Relaxed structures: R-3m Bi2Te2S(0001) on P-1 HfZrO4(001) [baddeleyite (001)]

5 cells of Bi2Te2S(0001) on 3 of HfZrO4(001), with [10-10] along [110]; the film is strained by +2.7% and −1.2% in the plane and −1.2% along its normal. The learned potential PET-MAD placed the film on the substrate, for up to three pairs of terminations. DFT then relaxed up to 6 Å on each side of the interface, with the rest of the substrate held and the rest of the film rigid, and the same atoms of each slab alone.

The interface (30 Bi, 24 Hf, 96 O, 15 S, 30 Te and 24 Zr atoms), relaxed in r2SCAN+rVV10:
219
Lattice="5.1307 5.1936 0 -10.224 5.1936 0 0 0 64" pbc="T T F"
O -2.308 3.72 7.097
O 2.811 3.72 7.097
O -2.295 8.914 7.097
O -0.012 1.075 7.44
O -5.118 6.268 7.44
O 0 6.268 7.44
Zr -8.667 5.01 7.993
Zr -3.549 5.01 7.993
Zr 1.569 5.01 7.993
Hf -1.179 2.48 8.274
Hf -6.285 7.673 8.274
Hf -1.166 7.673 8.274
O -4.761 3.677 8.756
O 0.357 3.677 8.756
O -4.749 8.871 8.756
O -7.862 6.55 9.163
O -2.744 6.55 9.163
O 2.374 6.55 9.163
O -7.486 3.999 9.667
O -2.368 3.999 9.667
O 2.75 3.999 9.667
O -0.429 1.725 10.204
O -5.535 6.919 10.204
O -0.416 6.919 10.204
Hf -3.852 2.856 10.579
Hf 1.266 2.856 10.579
Hf -3.84 8.049 10.579
Zr -6.717 5.453 10.96
Zr -1.599 5.453 10.96
Zr 3.519 5.453 10.96
O -5.051 4.308 11.324
O 0.067 4.308 11.324
O -5.039 9.502 11.324
O -8.306 6.553 11.919
O -3.188 6.553 11.919
O 1.931 6.553 11.919
O -2.725 3.861 12.229
O 2.393 3.861 12.229
O -2.712 9.055 12.229
O -0.902 0.894 12.915
O -6.008 6.088 12.915
O -0.889 6.088 12.915
Zr -9.398 4.999 13.19
Zr -4.28 4.999 13.19
Zr 0.838 4.999 13.19
Hf -2.07 2.41 13.618
Hf -7.176 7.604 13.618
Hf -2.058 7.604 13.618
O -5.461 3.48 13.895
O -0.343 3.48 13.895
O -5.449 8.674 13.895
O -8.741 6.489 14.599
O -3.622 6.489 14.599
O 1.496 6.489 14.599
O -3.139 3.943 14.815
O 1.979 3.943 14.815
O -3.127 9.136 14.815
O -1.313 1.758 15.518
O -6.419 6.952 15.518
O -1.3 6.952 15.518
Hf -4.704 2.828 15.796
Hf 0.415 2.828 15.796
Hf -4.691 8.021 15.796
Zr -7.6 5.433 16.223
Zr -2.482 5.433 16.223
Zr 2.637 5.433 16.223
O -5.872 4.344 16.499
O -0.754 4.344 16.499
O -5.86 9.538 16.499
O 1.045 1.368 17.211
O -4.061 6.561 17.211
O 1.057 6.561 17.211
O -3.563 3.859 17.427
O 1.555 3.859 17.427
O -3.55 9.053 17.427
O -6.87 6.077 18.139
O -1.752 6.077 18.139
O 3.367 6.077 18.139
Zr -5.142 4.988 18.414
Zr -0.024 4.988 18.414
Zr -5.13 10.182 18.414
Hf -2.933 2.399 18.842
Hf 2.185 2.399 18.842
Hf -2.92 7.593 18.842
O -6.324 3.469 19.119
O -1.205 3.469 19.119
O -6.311 8.663 19.119
O 0.621 1.284 19.823
O -4.485 6.478 19.823
O 0.633 6.478 19.823
O -4.002 3.932 20.039
O 1.117 3.932 20.039
O -3.989 9.125 20.039
O -2.175 1.747 20.742
O -7.281 6.941 20.742
O -2.163 6.941 20.742
Hf -0.448 2.817 21.019
Hf -5.554 8.01 21.019
Hf -0.435 8.01 21.019
Zr -8.462 5.421 21.447
Zr -3.344 5.422 21.447
Zr 1.774 5.422 21.447
O -6.735 4.333 21.723
O -1.617 4.333 21.723
O 3.502 4.333 21.723
O 0.202 1.363 22.411
O -4.906 6.556 22.413
O 0.215 6.559 22.407
O -4.432 3.867 22.705
O 0.686 3.864 22.715
O -4.42 9.055 22.713
O -7.705 6.093 23.333
O -2.587 6.095 23.329
O 2.537 6.099 23.318
Zr -6.023 4.967 23.671
Zr -0.904 4.97 23.67
Zr 4.215 4.967 23.671
Hf -3.785 2.374 24.046
Hf 1.326 2.366 24.065
Hf -3.78 7.558 24.064
O -2.071 3.48 24.392
O 3.038 3.477 24.397
O -2.06 8.657 24.388
O -0.158 1.221 24.976
O -5.269 6.416 24.979
O -0.138 6.422 24.964
O -4.869 3.883 25.444
O 0.247 3.882 25.468
O -4.859 9.07 25.454
O -2.886 1.57 25.862
O -8.021 6.768 25.914
O -2.891 6.754 25.913
Hf -1.35 2.767 26.332
Hf -6.463 7.963 26.333
Hf -1.333 7.958 26.319
Zr 1.044 5.443 26.645
Zr -9.23 5.412 26.675
Zr -4.121 5.421 26.674
O -7.579 4.201 27.121
O -2.491 4.183 27.145
O 2.652 4.215 27.139
O -0.256 1.541 27.529
O -5.349 6.768 27.525
O -0.188 6.766 27.509
Te -4.604 8.877 29.83
Te -2.601 1.537 29.886
Te 1.53 2.626 29.892
Te -5.569 4.583 29.853
Te -1.549 5.671 29.942
Bi 3.265 4.342 31.608
Bi -8.045 5.407 31.629
Bi 0.183 7.445 31.618
Bi -0.843 3.306 31.676
Bi -3.902 6.373 31.661
S -0.053 0.895 33.341
S -3.22 4.117 33.35
S 0.88 5.011 33.374
S -6.283 7.151 33.368
S -2.228 8.209 33.357
Bi -2.515 1.646 35.077
Bi 1.582 2.685 35.077
Bi -5.579 4.762 35.077
Bi -1.482 5.801 35.077
Bi -4.545 8.917 35.077
Te -0.792 3.407 36.836
Te 3.305 4.445 36.836
Te -7.953 5.484 36.836
Te -3.856 6.523 36.836
Te 0.242 7.561 36.836
Te -0.141 0.926 39.954
Te -3.204 4.042 39.954
Te 0.893 5.08 39.954
Te -6.268 7.158 39.954
Te -2.171 8.197 39.954
Bi -2.514 1.646 41.713
Bi 1.584 2.685 41.713
Bi -5.577 4.762 41.713
Bi -1.48 5.801 41.713
Bi -4.543 8.917 41.713
S -0.807 3.379 43.427
S 3.291 4.417 43.427
S -7.967 5.456 43.427
S -3.87 6.495 43.427
S 0.227 7.534 43.427
Bi -0.129 0.954 45.143
Bi -3.192 4.07 45.143
Bi 0.905 5.109 45.143
Bi -6.256 7.186 45.143
Bi -2.158 8.225 45.143
Te -2.502 1.675 46.902
Te 1.595 2.714 46.902
Te -5.566 4.792 46.902
Te -1.469 5.83 46.902
Te -4.532 8.946 46.902
Te -0.818 3.349 50.02
Te 3.279 4.388 50.02
Te -7.978 5.427 50.02
Te -3.881 6.465 50.02
Te 0.216 7.504 50.02
Bi -0.127 0.954 51.779
Bi -3.19 4.07 51.779
Bi 0.907 5.109 51.779
Bi -6.254 7.186 51.779
Bi -2.156 8.225 51.779
S -2.503 1.675 53.483
S 1.594 2.713 53.483
S -5.567 4.791 53.483
S -1.47 5.829 53.483
S -4.533 8.945 53.483
Bi -0.789 3.421 55.216
Bi 3.308 4.46 55.216
Bi -7.95 5.499 55.216
Bi -3.853 6.537 55.216
Bi 0.245 7.576 55.216
Te -0.096 1.032 56.973
Te -3.16 4.148 56.973
Te 0.937 5.187 56.973
Te -6.223 7.264 56.973
Te -2.126 8.303 56.973

The strained slab of R-3m Bi2Te2S(0001) alone (30 Bi, 15 S and 30 Te atoms), relaxed in r2SCAN+rVV10:
75
Lattice="5.1307 5.1936 0 -10.224 5.1936 0 0 0 40.32" pbc="T T F"
Te -2.574 1.542 6.616
Te 1.523 2.581 6.616
Te -5.637 4.658 6.616
Te -1.54 5.697 6.616
Te -4.604 8.813 6.616
Bi -0.848 3.313 8.369
Bi 3.249 4.351 8.369
Bi -8.008 5.39 8.369
Bi -3.911 6.429 8.369
Bi 0.186 7.468 8.369
S -0.169 0.9 10.101
S -3.232 4.016 10.101
S 0.865 5.054 10.101
S -6.296 7.132 10.101
S -2.199 8.17 10.101
Bi -2.549 1.614 11.808
Bi 1.548 2.652 11.808
Bi -5.613 4.73 11.808
Bi -1.516 5.769 11.808
Bi -4.579 8.885 11.808
Te -0.826 3.374 13.568
Te 3.271 4.413 13.568
Te -7.987 5.451 13.568
Te -3.889 6.49 13.568
Te 0.208 7.529 13.568
Te -0.175 0.893 16.685
Te -3.238 4.009 16.685
Te 0.859 5.048 16.685
Te -6.302 7.125 16.685
Te -2.205 8.164 16.685
Bi -2.547 1.614 18.444
Bi 1.55 2.652 18.444
Bi -5.611 4.73 18.444
Bi -1.514 5.769 18.444
Bi -4.577 8.885 18.444
S -0.84 3.346 20.158
S 3.257 4.385 20.158
S -8.001 5.424 20.158
S -3.904 6.462 20.158
S 0.193 7.501 20.158
Bi -0.162 0.921 21.874
Bi -3.226 4.037 21.874
Bi 0.871 5.076 21.874
Bi -6.289 7.153 21.874
Bi -2.192 8.192 21.874
Te -2.536 1.643 23.634
Te 1.561 2.682 23.634
Te -5.6 4.759 23.634
Te -1.503 5.798 23.634
Te -4.566 8.914 23.634
Te -0.851 3.317 26.751
Te 3.246 4.355 26.751
Te -8.012 5.394 26.751
Te -3.915 6.433 26.751
Te 0.182 7.472 26.751
Bi -0.16 0.921 28.51
Bi -3.224 4.037 28.51
Bi 0.873 5.076 28.51
Bi -6.287 7.153 28.51
Bi -2.19 8.192 28.51
S -2.537 1.642 30.214
S 1.56 2.681 30.214
S -5.6 4.758 30.214
S -1.503 5.797 30.214
S -4.567 8.913 30.214
Bi -0.823 3.389 31.947
Bi 3.274 4.427 31.947
Bi -7.983 5.466 31.947
Bi -3.886 6.505 31.947
Bi 0.211 7.544 31.947
Te -0.13 0.999 33.704
Te -3.194 4.115 33.704
Te 0.904 5.154 33.704
Te -6.257 7.232 33.704
Te -2.16 8.27 33.704

The interface (30 Bi, 24 Hf, 96 O, 15 S, 30 Te and 24 Zr atoms), relaxed in r2SCAN+rVV10:
219
Lattice="5.1307 5.1936 0 -10.224 5.1936 0 0 0 64" pbc="T T F"
O -6.997 4.133 7.075
O -1.879 4.133 7.075
O 3.239 4.133 7.075
O 0.469 1.612 7.396
O -4.637 6.806 7.396
O 0.481 6.806 7.396
Hf -3.113 2.866 7.999
Hf 2.005 2.866 7.999
Hf -3.101 8.06 7.999
Zr -5.845 5.413 8.204
Zr -0.727 5.413 8.204
Zr 4.391 5.413 8.204
O -4.349 4.178 8.74
O 0.769 4.178 8.74
O -4.337 9.371 8.74
O -2.315 1.336 9.135
O -7.42 6.529 9.135
O -2.302 6.529 9.135
O -7.08 3.843 9.658
O -1.962 3.843 9.658
O 3.156 3.843 9.658
O -0.008 0.973 10.175
O -5.114 6.166 10.175
O 0.005 6.166 10.175
Zr -8.561 5.004 10.568
Zr -3.443 5.004 10.568
Zr 1.675 5.004 10.568
Hf -1.187 2.415 10.951
Hf -6.293 7.608 10.951
Hf -1.174 7.608 10.951
O -4.642 3.546 11.315
O 0.477 3.546 11.315
O -4.629 8.74 11.315
O -7.869 6.522 11.902
O -2.75 6.522 11.902
O 2.368 6.522 11.902
O -7.42 3.974 12.219
O -2.302 3.974 12.219
O 2.816 3.974 12.219
O -0.45 1.769 12.89
O -5.556 6.963 12.89
O -0.438 6.963 12.89
Hf -3.841 2.839 13.167
Hf 1.277 2.839 13.167
Hf -3.829 8.033 13.167
Zr -6.737 5.444 13.595
Zr -1.619 5.444 13.595
Zr 3.499 5.444 13.595
O -5.01 4.355 13.87
O 0.108 4.355 13.87
O -4.997 9.549 13.87
O -8.317 6.572 14.582
O -3.199 6.573 14.582
O 1.92 6.573 14.582
O -2.7 3.871 14.798
O 2.418 3.871 14.798
O -2.688 9.064 14.798
O -0.902 0.894 15.511
O -6.008 6.088 15.511
O -0.889 6.088 15.511
Zr -9.398 4.999 15.786
Zr -4.28 4.999 15.786
Zr 0.838 4.999 15.786
Hf -2.07 2.41 16.214
Hf -7.176 7.604 16.214
Hf -2.058 7.604 16.214
O -5.461 3.48 16.491
O -0.343 3.48 16.491
O -5.449 8.674 16.491
O -8.741 6.489 17.194
O -3.622 6.489 17.194
O 1.496 6.489 17.194
O -3.139 3.943 17.41
O 1.979 3.943 17.41
O -3.127 9.136 17.41
O -1.313 1.758 18.114
O -6.419 6.952 18.114
O -1.3 6.952 18.114
Hf -4.704 2.828 18.391
Hf 0.415 2.828 18.391
Hf -4.691 8.021 18.391
Zr -7.6 5.433 18.819
Zr -2.482 5.433 18.819
Zr 2.637 5.433 18.819
O -5.872 4.344 19.094
O -0.754 4.344 19.094
O -5.86 9.538 19.094
O 1.045 1.368 19.806
O -4.061 6.561 19.806
O 1.057 6.561 19.806
O -3.563 3.859 20.022
O 1.555 3.859 20.022
O -3.55 9.053 20.022
O -6.87 6.077 20.734
O -1.752 6.077 20.734
O 3.367 6.077 20.734
Zr -5.142 4.988 21.01
Zr -0.024 4.988 21.01
Zr -5.13 10.182 21.01
Hf -2.933 2.399 21.438
Hf 2.185 2.399 21.438
Hf -2.92 7.593 21.438
O -6.324 3.469 21.715
O -1.205 3.469 21.715
O -6.311 8.663 21.715
O 0.639 1.269 22.392
O -4.468 6.463 22.394
O 0.651 6.463 22.395
O -4.007 3.917 22.693
O 1.113 3.919 22.693
O -3.998 9.108 22.697
O -2.147 1.714 23.307
O -7.255 6.911 23.302
O -2.135 6.907 23.305
Hf -0.471 2.828 23.642
Hf -5.58 8.022 23.648
Hf -0.458 8.019 23.644
Zr -8.45 5.431 24.035
Zr -3.333 5.432 24.037
Zr 1.786 5.435 24.044
O -6.746 4.307 24.375
O -1.629 4.306 24.38
O 3.496 4.312 24.397
O 0.282 1.401 24.955
O -4.814 6.604 24.959
O 0.296 6.599 24.961
O -4.441 3.9 25.448
O 0.683 3.904 25.434
O -4.421 9.101 25.469
O -7.559 6.248 25.858
O -2.453 6.231 25.888
O 2.66 6.238 25.9
Zr -6.039 5.017 26.352
Zr -0.927 4.997 26.358
Zr 4.213 5.041 26.362
Hf -3.708 2.362 26.634
Hf 1.459 2.382 26.602
Hf -3.668 7.547 26.633
O -2.098 3.577 27.134
O 3.044 3.601 27.145
O -2.073 8.794 27.134
O 0.235 1.112 27.514
O 0.192 6.234 27.517
O -4.931 6.257 27.517
Te -4.178 3.04 29.874
Te -0.018 3.982 29.868
Te -7.276 6.166 29.89
Te -3.146 7.214 29.914
Te 4.011 5.083 29.973
Bi -6.576 3.761 31.643
Bi -2.451 4.752 31.632
Bi 1.62 5.789 31.643
Bi 0.609 1.655 31.651
Bi -5.545 7.882 31.663
S -1.8 2.452 33.355
S 2.35 3.482 33.381
S -4.743 5.474 33.354
S -0.744 6.573 33.36
S -3.734 9.62 33.375
Bi -4.116 3.128 35.085
Bi -0.019 4.167 35.085
Bi 4.078 5.205 35.085
Bi -7.18 6.244 35.085
Bi -3.083 7.283 35.085
Te 0.671 1.772 36.845
Te -6.49 3.849 36.845
Te -2.393 4.888 36.845
Te 1.704 5.927 36.845
Te -5.456 8.004 36.845
Te -1.742 2.407 39.962
Te 2.355 3.446 39.962
Te -4.805 5.523 39.962
Te -0.708 6.562 39.962
Te -3.771 9.678 39.962
Bi -4.114 3.128 41.721
Bi -0.017 4.167 41.721
Bi 4.08 5.205 41.721
Bi -7.178 6.244 41.721
Bi -3.08 7.283 41.721
S 0.656 1.744 43.435
S -6.504 3.822 43.435
S -2.407 4.86 43.435
S 1.69 5.899 43.435
S -5.471 7.977 43.435
Bi -1.729 2.435 45.151
Bi 2.368 3.474 45.151
Bi -4.793 5.552 45.151
Bi -0.696 6.59 45.151
Bi -3.759 9.706 45.151
Te -4.103 3.157 46.911
Te -0.006 4.196 46.911
Te 4.091 5.235 46.911
Te -7.166 6.273 46.911
Te -3.069 7.312 46.911
Te 0.645 1.715 50.028
Te -6.515 3.792 50.028
Te -2.418 4.831 50.028
Te 1.679 5.87 50.028
Te -5.482 7.947 50.028
Bi -1.727 2.435 51.787
Bi 2.37 3.474 51.787
Bi -4.791 5.552 51.787
Bi -0.694 6.59 51.787
Bi -3.757 9.706 51.787
S -4.104 3.156 53.491
S -0.007 4.195 53.491
S 4.09 5.234 53.491
S -7.167 6.272 53.491
S -3.07 7.311 53.491
Bi 0.674 1.787 55.224
Bi -6.487 3.864 55.224
Bi -2.39 4.903 55.224
Bi 1.707 5.942 55.224
Bi -5.453 8.019 55.224
Te -1.697 2.514 56.981
Te 2.4 3.552 56.981
Te -8.857 4.591 56.981
Te -4.76 5.63 56.981
Te -0.663 6.669 56.981
